Relaxed crystal structures

Cu3GaO3 (P63/mmc), relaxed in r2SCAN:
{"group": "P6_3/mmc", "cell": {"a": 3.44, "c": 15.476}, "sites": [["Cu", "2a", 0, 0, 0], ["Cu", "4f", "1/3", "2/3", 0.0951], ["Ga", "2b", 0, 0, 0.25], ["O", "2c", "1/3", "2/3", 0.25], ["O", "4e", 0, 0, 0.1234]]}

Cu3GaO3 (P-1), relaxed in r2SCAN:
{"group": "P-1", "cell": {"a": 3.006, "b": 5.093, "c": 10.891, "alpha": 99.08, "beta": 90.09, "gamma": 89.68}, "sites": [["Ga", "1a", 0, 0, 0], ["Ga", "1e", 0.5, 0.5, 0], ["O", "2i", -0.0043, 0.3614, 0.0931], ["O", "2i", 0.5043, 0.869, 0.0943], ["O", "2i", 0.2488, 0.7154, 0.3984], ["Cu", "2i", 0.0456, 0.4562, 0.2663], ["Cu", "2i", 0.4514, 0.886, 0.2666], ["Cu", "1h", 0.5, 0.5, 0.5], ["Cu", "1b", 0, 0, 0.5]]}

Cu3GaO3 (P-1), relaxed in r2SCAN:
{"group": "P-1", "cell": {"a": 3.026, "b": 5.069, "c": 51.967, "alpha": 88.19, "beta": 90, "gamma": 89.96}, "sites": [["Ga", "1a", 0, 0, 0], ["Ga", "1e", 0.5, 0.5, 0], ["O", "2i", 0, 0.3272, 0.0193], ["O", "2i", 0.5, 0.8272, 0.0193], ["Cu", "2i", 0.0001, 0.3138, 0.055], ["Cu", "2i", 0.5001, 0.8141, 0.0549], ["O", "2i", 0.0001, 0.3006, 0.0906], ["O", "2i", 0.5001, 0.8008, 0.0906], ["Ga", "2i", 0.0001, 0.6279, 0.1099], ["Ga", "2i", 0.5001, 0.1278, 0.1099], ["O", "2i", 0.0002, 0.955, 0.1293], ["O", "2i", 0.5001, 0.4552, 0.1292], ["Cu", "2i", 0.0006, 0.9408, 0.1649], ["Cu", "2i", 0.4997, 0.4429, 0.1648], ["O", "2i", 0.0006, 0.9279, 0.2006], ["O", "2i", 0.4998, 0.4293, 0.2004], ["Ga", "2i", 0.001, 0.2562, 0.2198], ["Ga", "2i", 0.4998, 0.7554, 0.2198], ["O", "2i", -0.0036, 0.5789, 0.2392], ["O", "2i", 0.5039, 0.0871, 0.2391], ["Cu", "2i", 0.0472, 0.6004, 0.2751], ["Cu", "2i", 0.4493, 0.039, 0.2749], ["O", "2i", 0.2479, 0.8132, 0.3022], ["Cu", "2i", 0.5087, 0.5509, 0.3224], ["Cu", "2i", -0.009, 0.0636, 0.3224], ["O", "2i", 0.7504, 0.3002, 0.3452], ["Cu", "2i", 0.0015, 0.5421, 0.3673], ["Cu", "2i", 0.499, 0.0439, 0.3673], ["O", "2i", 0.2502, 0.7859, 0.3893], ["Cu", "2i", 0.5007, 0.5286, 0.4115], ["Cu", "2i", -0.0003, 0.0288, 0.4115], ["O", "2i", 0.7501, 0.2715, 0.4336], ["Cu", "2i", 0.0002, 0.5143, 0.4557], ["Cu", "2i", 0.5, 0.0144, 0.4557], ["O", "2i", 0.25, 0.7572, 0.4779], ["Cu", "1h", 0.5, 0.5, 0.5], ["Cu", "1b", 0, 0, 0.5]]}

Cu3GaO3 (R-3m), relaxed in r2SCAN:
{"group": "R-3m", "cell": {"a": 5.903, "c": 63.97}, "sites": [["Cu", "3a", 0, 0, 0], ["Cu", "3b", 0, 0, 0.5], ["Cu", "6c", 0, 0, 0.1272], ["Cu", "6c", 0, 0, 0.2446], ["Cu", "9d", 0.5, 0, 0.5], ["Cu", "9e", 0.5, 0, 0], ["Cu", "18h", 0.1461, 0.8539, 0.5753], ["Cu", "18h", 0.1583, 0.8417, 0.4575], ["Ga", "6c", 0, 0, 0.3781], ["Ga", "18h", 0.1655, 0.8345, 0.9551], ["O", "6c", 0, 0, 0.0289], ["O", "6c", 0, 0, 0.0992], ["O", "6c", 0, 0, 0.1561], ["O", "6c", 0, 0, 0.2162], ["O", "6c", 0, 0, 0.2729], ["O", "6c", 0, 0, 0.4714], ["O", "18h", 0.165, 0.835, 0.6061], ["O", "18h", 0.1656, 0.8344, 0.3045]]}

Cu3GaO3 (P1), relaxed in r2SCAN:
{"group": "P1", "cell": {"a": 2.937, "b": 5.229, "c": 49.371, "alpha": 88.92, "beta": 90.45, "gamma": 89.97}, "sites": [["Ga", "1a", 0, 0, 0], ["Ga", "1a", 0.5054, 0.5001, 0], ["Ga", "1a", 0.0175, 0.6493, 0.1156], ["Ga", "1a", 0.5174, 0.1493, 0.1156], ["Ga", "1a", 0.0322, 0.2982, 0.2312], ["Ga", "1a", 0.5322, 0.7982, 0.2312], ["Ga", "1a", 0.0471, -0.0528, 0.3468], ["Ga", "1a", 0.5471, 0.447, 0.3469], ["Ga", "1a", 0.0622, 0.5972, 0.4623], ["Ga", "1a", 0.5622, 0.0948, 0.4628], ["O", "1a", 0.0117, 0.6723, 0.9793], ["O", "1a", 0.4884, 0.1722, 0.9794], ["O", "1a", 0.0018, 0.3302, 0.0203], ["O", "1a", 0.5089, 0.8301, 0.0203], ["O", "1a", 0.0146, 0.3194, 0.0952], ["O", "1a", 0.515, 0.8194, 0.0953], ["O", "1a", 0.0202, -0.0208, 0.1359], ["O", "1a", 0.5201, 0.4792, 0.1359], ["O", "1a", 0.0296, -0.0317, 0.2109], ["O", "1a", 0.5296, 0.4683, 0.2109], ["O", "1a", 0.0349, 0.6281, 0.2516], ["O", "1a", 0.5349, 0.1281, 0.2515], ["O", "1a", 0.0444, 0.6169, 0.3265], ["O", "1a", 0.5444, 0.1175, 0.3265], ["O", "1a", 0.0498, 0.2769, 0.3673], ["O", "1a", 0.5497, 0.777, 0.3671], ["O", "1a", 0.0596, 0.2674, 0.4424], ["O", "1a", 0.5595, 0.7647, 0.4417], ["O", "1a", 0.0649, -0.0774, 0.4823], ["O", "1a", 0.565, 0.4289, 0.4834], ["Cu", "1a", 0.007, 0.3249, 0.0578], ["Cu", "1a", 0.5132, 0.8247, 0.0578], ["Cu", "1a", 0.0249, -0.0263, 0.1734], ["Cu", "1a", 0.5248, 0.4738, 0.1734], ["Cu", "1a", 0.0397, 0.6223, 0.289], ["Cu", "1a", 0.5397, 0.123, 0.289], ["Cu", "1a", 0.0546, 0.2723, 0.4048], ["Cu", "1a", 0.5546, 0.7707, 0.4045], ["Cu", "1a", 0.0632, -0.0835, 0.5222], ["Cu", "1a", 0.5711, 0.4715, 0.5211], ["Cu", "1a", 0.0829, 0.7153, 0.5752], ["Cu", "1a", 0.5856, 0.2102, 0.5746], ["Cu", "1a", 0.1206, 0.5036, 0.6296], ["Cu", "1a", 0.6246, 0.0046, 0.6299], ["Cu", "1a", 0.1847, 0.2948, 0.6847], ["Cu", "1a", -0.3076, 0.7933, 0.6844], ["Cu", "1a", 1.2833, 0.0878, 0.7384], ["Cu", "1a", -0.1733, 0.5887, 0.7394], ["Cu", "1a", -0.2748, 0.9782, 0.7901], ["Cu", "1a", 0.7153, 0.453, 0.7919], ["O", "1a", 0.5653, 0.0901, 0.5378], ["O", "1a", 0.5806, 0.5391, 0.5577], ["O", "1a", 0.5849, 0.8868, 0.5929], ["O", "1a", 0.6177, 0.3304, 0.6118], ["O", "1a", 0.6234, 0.6769, 0.6474], ["O", "1a", -0.3189, 0.1217, 0.6668], ["O", "1a", -0.3118, 0.4679, 0.7026], ["O", "1a", 0.7893, -0.0866, 0.7208], ["O", "1a", 0.7754, 0.2557, 0.7572], ["O", "1a", 0.1194, 0.7174, 0.7733], ["Cu", "1a", 0.2249, 0.7127, 0.8211], ["Cu", "1a", 0.2274, 0.2054, 0.8223], ["Cu", "1a", 0.7281, 0.4569, 0.8512], ["Cu", "1a", 0.7282, 0.9507, 0.8517], ["Cu", "1a", 0.2323, 0.6973, 0.8821], ["Cu", "1a", 0.2313, 0.1994, 0.8817], ["Cu", "1a", 0.7363, 0.4416, 0.9115], ["Cu", "1a", 0.7358, 0.9444, 0.9114], ["Cu", "1a", 0.2182, 0.6877, 0.9418], ["Cu", "1a", 0.262, 0.1876, 0.942]]}

Cu3GaO3 (Immm), relaxed in r2SCAN:
{"group": "Immm", "cell": {"a": 3.085, "b": 9.159, "c": 15.534}, "sites": [["Cu", "4g", 0, 0.1687, 0], ["Cu", "8l", 0, 0.3312, 0.1837], ["Ga", "4i", 0, 0, 0.1745], ["O", "4j", 0.5, 0, 0.2481], ["O", "8l", 0, 0.1696, 0.117]]}

Cu3GaO3 (P1), relaxed in r2SCAN:
{"group": "P1", "cell": {"a": 2.924, "b": 5.18, "c": 50.793, "alpha": 91, "beta": 89.97, "gamma": 90.19}, "sites": [["Ga", "1a", 0, 0, 0], ["Ga", "1a", 0.4946, 0.5, 0], ["Ga", "1a", -0.0035, 0.6883, 0.1127], ["Ga", "1a", 0.4966, 0.1883, 0.1127], ["Ga", "1a", -0.0042, 0.3763, 0.2254], ["Ga", "1a", 0.4958, 0.8763, 0.2254], ["Ga", "1a", -0.005, 0.0642, 0.3381], ["Ga", "1a", 0.495, 0.5642, 0.3381], ["Ga", "1a", -0.007, 0.7521, 0.4507], ["Ga", "1a", 0.4959, 0.2522, 0.451], ["O", "1a", -0.0134, 0.6653, 0.9799], ["O", "1a", 0.5082, 0.1653, 0.9799], ["O", "1a", 0, 0.3369, 0.02], ["O", "1a", 0.494, 0.8369, 0.02], ["O", "1a", -0.003, 0.3517, 0.0928], ["O", "1a", 0.4966, 0.8517, 0.0928], ["O", "1a", -0.0037, 0.025, 0.1326], ["O", "1a", 0.4964, 0.525, 0.1327], ["O", "1a", -0.004, 0.0397, 0.2055], ["O", "1a", 0.496, 0.5397, 0.2055], ["O", "1a", -0.0045, 0.7129, 0.2454], ["O", "1a", 0.4955, 0.213, 0.2454], ["O", "1a", -0.0047, 0.7275, 0.3182], ["O", "1a", 0.4952, 0.2277, 0.3182], ["O", "1a", -0.0053, 0.4008, 0.3581], ["O", "1a", 0.4949, 0.9009, 0.358], ["O", "1a", -0.0077, 0.4149, 0.431], ["O", "1a", 0.4969, 0.9161, 0.4309], ["O", "1a", 0.001, 0.087, 0.4709], ["O", "1a", 0.4882, 0.5896, 0.4708], ["Cu", "1a", -0.0003, 0.3443, 0.0564], ["Cu", "1a", 0.4941, 0.8443, 0.0564], ["Cu", "1a", -0.0039, 0.0323, 0.1691], ["Cu", "1a", 0.4962, 0.5323, 0.1691], ["Cu", "1a", -0.0046, 0.7201, 0.2818], ["Cu", "1a", 0.4954, 0.2204, 0.2818], ["Cu", "1a", -0.0072, 0.4072, 0.3945], ["Cu", "1a", 0.4966, 0.9091, 0.3945], ["Cu", "1a", 0.1145, 0.0767, 0.507], ["Cu", "1a", 0.3768, 0.6105, 0.5069], ["O", "1a", 0.2341, 0.1051, 0.5427], ["O", "1a", 0.2577, 0.5939, 0.5427], ["O", "1a", 0.2447, 0.1077, 0.598], ["O", "1a", 0.2478, 0.6098, 0.598], ["O", "1a", 0.2458, 0.1199, 0.6547], ["O", "1a", 0.2484, 0.6168, 0.6547], ["O", "1a", 0.2463, 0.1274, 0.7114], ["O", "1a", 0.2489, 0.6285, 0.7114], ["O", "1a", 1.2466, 0.1428, 0.7673], ["O", "1a", 1.2493, 0.6327, 0.7673], ["Cu", "1a", 0.7458, 0.3499, 0.5447], ["Cu", "1a", 0.7462, 0.3589, 0.5989], ["Cu", "1a", -0.2529, 0.3683, 0.6547], ["Cu", "1a", -0.2524, 0.3779, 0.7108], ["Cu", "1a", 0.246, 0.854, 0.5695], ["Cu", "1a", 0.2466, 0.8636, 0.6266], ["Cu", "1a", 0.2474, 0.8731, 0.6828], ["Cu", "1a", 0.2478, 0.8829, 0.7397], ["Cu", "1a", 0.748, 0.3878, 0.7681], ["Cu", "1a", 0.2479, 0.8928, 0.7962], ["Cu", "1a", 0.7486, 0.1564, 0.8244], ["Cu", "1a", 0.7468, 0.6388, 0.8244], ["Cu", "1a", 0.2475, 0.4027, 0.8543], ["Cu", "1a", 0.2475, 0.9025, 0.8528], ["Cu", "1a", 0.7473, 0.1551, 0.8838], ["Cu", "1a", 0.7473, 0.6605, 0.8838], ["Cu", "1a", 0.2467, 0.4128, 0.9131], ["Cu", "1a", 0.2474, 0.9128, 0.9134], ["Cu", "1a", 0.7253, 0.1685, 0.9433], ["Cu", "1a", 0.7684, 0.6676, 0.9433]]}

Cu3GaO3 (C2/m), relaxed in r2SCAN:
{"group": "C2/m", "cell": {"a": 11.988, "b": 2.93, "c": 26.171, "beta": 91.05}, "sites": [["Cu", "2a", 0, 0, 0], ["Cu", "2d", 0, 0.5, 0.5], ["Cu", "4i", 0.0101, 0, 0.3074], ["Cu", "4i", 0.1063, 0, 0.8458], ["Cu", "4i", 0.1178, 0, 0.4539], ["Cu", "4i", 0.3149, 0, 0.8467], ["Cu", "4i", 0.3147, 0, 0.4718], ["Cu", "4i", 0.4572, 0, 0.7769], ["Cu", "4i", 0.4639, 0, 0.9155], ["Cu", "4i", 0.4653, 0, 0.3947], ["Ga", "4i", 0.2633, 0, 0.6437], ["Ga", "4i", 0.2739, 0, 0.0494], ["Ga", "4i", 0.2812, 0, 0.2582], ["O", "4i", 0.1476, 0, 0.7016], ["O", "4i", 0.1574, 0, 0.9898], ["O", "4i", 0.1685, 0, 0.3151], ["O", "4i", 0.3022, 0, 0.7762], ["O", "4i", 0.3091, 0, 0.9175], ["O", "4i", 0.3122, 0, 0.3944], ["O", "4i", 0.3843, 0, 0.5964], ["O", "4i", 0.3899, 0, 0.1037], ["O", "4i", 0.3947, 0, 0.2046]]}
